Relaxed crystal structures

Ca2Co2AlC (Immm), relaxed in r2SCAN:
{"group": "Immm", "cell": {"a": 4.05, "b": 5.939, "c": 8.898}, "sites": [["Ca", "4i", 0, 0, 0.3115], ["Co", "4g", 0, 0.2088, 0], ["Al", "2b", 0, 0.5, 0.5], ["C", "2d", 0.5, 0, 0.5]]}

CaC (C2/m), relaxed in r2SCAN:
{"group": "C2/m", "cell": {"a": 7.22, "b": 3.747, "c": 7.419, "beta": 116.05}, "sites": [["Ca", "4i", 0.7344, 0, 0.2324], ["C", "4i", 0.9535, 0, 0.056]]}

CaC6 (Cmcm), relaxed in r2SCAN:
{"group": "Cmcm", "cell": {"a": 3.998, "b": 18.595, "c": 4.31}, "sites": [["Ca", "4c", 0, 0.2967, 0.25], ["C", "8f", 0, 0.0332, 0.0839], ["C", "8f", 0, 0.0997, 0.5808], ["C", "8f", 0, 0.1663, 0.089]]}
